Relaxed structures from a DFT study of the aqueous cleavage of the Si-O bond of SiH2(SiH3)-OH (a cluster model of silicon) by H3PO4; 3 further explicit waters

They can include metastable forms and fragments. Learned potentials proposed many of the starting structures.

The reactants' complex (15 H, 8 O, 1 P and 2 Si atoms, singlet), relaxed in B3LYP-D4 in a continuum of water:
26
pbc="F F F"
Si 0.996 0.7 2.628
Si -1.076 1.678 2.091
O -1.733 0.999 0.719
O -0.095 -1.158 -2.89
P 0.591 -0.397 -1.701
O 2.055 -0.248 -2.215
O -0.078 0.887 -1.337
O 0.682 -1.393 -0.478
O 3.597 1.415 -0.977
O -1.757 -1.722 0.484
O -2.369 -2.173 -2.173
H 2.002 0.972 1.569
H 1.502 1.27 3.906
H 0.864 -0.772 2.787
H -2.062 1.44 3.174
H -0.911 3.148 1.919
H -1.142 0.992 -0.088
H -1.014 -1.543 -2.666
H 2.642 0.422 -1.72
H -0.2 -1.583 -0.032
H 3.496 2.321 -1.313
H 3.339 1.467 -0.041
H -1.927 -0.775 0.708
H -1.959 -2.239 1.279
H -3.133 -1.639 -2.442
H -2.309 -2.07 -1.194

The products' complex (15 H, 8 O, 1 P and 2 Si atoms, singlet), relaxed in B3LYP-D4 in a continuum of water:
26
pbc="F F F"
Si -0.588 1.775 -1.785
Si -1.997 0.043 -1.057
O 3.083 0.478 -0.709
O -0.466 -1.949 1.907
P 0.111 -1.372 0.579
O 0.991 -2.538 0.053
O 0.806 -0.056 0.715
O -1.107 -1.24 -0.419
O -1.988 -0.305 3.137
O 2.666 -1.969 -1.77
O -0.479 1.786 2.315
H -1.353 2.617 -2.745
H -0.14 2.631 -0.659
H 0.593 1.208 -2.483
H -2.949 0.498 -0.015
H -2.75 -0.56 -2.18
H 2.917 1.228 -1.299
H -1.108 -1.318 2.413
H 2.258 0.382 -0.175
H -0.91 2.441 1.745
H 1.651 -2.32 -0.717
H -1.555 0.551 2.876
H 2.247 -1.907 -2.643
H 2.901 -1.035 -1.518
H 0.038 1.215 1.7
H -2.871 -0.283 2.735

An intermediate (15 H, 8 O, 1 P and 2 Si atoms, singlet), relaxed in B3LYP-D4 in a continuum of water:
26
pbc="F F F"
Si -1.542 -0.878 -1.734
Si 0.254 0.521 -1.176
O 1.342 -0.786 -2.926
O -2.246 1.702 1.699
P -0.844 0.96 1.568
O 0.11 1.564 2.652
O -0.924 -0.515 1.706
O -0.378 1.45 0.169
O 1.795 -3.021 -1.451
O 0.469 4.128 2.638
O 0.788 -2.598 1.089
H -2.787 -0.427 -1.058
H -1.775 -0.847 -3.202
H -1.274 -2.283 -1.336
H 1.452 -0.069 -0.553
H 0.533 1.623 -2.113
H 0.889 -0.991 -3.758
H -2.706 1.557 2.544
H 0.239 2.574 2.631
H 0.985 4.407 1.864
H 1.522 -1.66 -2.488
H 1.329 -3.808 -1.773
H 0.21 -1.827 1.297
H -0.376 4.6 2.553
H 1.525 -2.53 1.714
H 1.41 -2.847 -0.556

A reactant or product on its own (7 H, 4 O, 1 P and 2 Si atoms, singlet), relaxed in B3LYP-D4 in a continuum of water:
14
pbc="F F F"
O 2.974 1.157 -0.488
P 1.631 0.82 0.01
O 0.913 1.904 0.907
O 1.571 -0.47 0.932
O 0.59 0.607 -1.134
Si -1.051 0.203 -1.272
Si -1.672 -1.341 0.386
H 1.424 2.233 1.669
H 2.088 -1.231 0.611
H -1.815 1.468 -1.167
H -1.179 -0.347 -2.639
H -1.544 -0.738 1.736
H -0.835 -2.563 0.299
H -3.094 -1.704 0.149
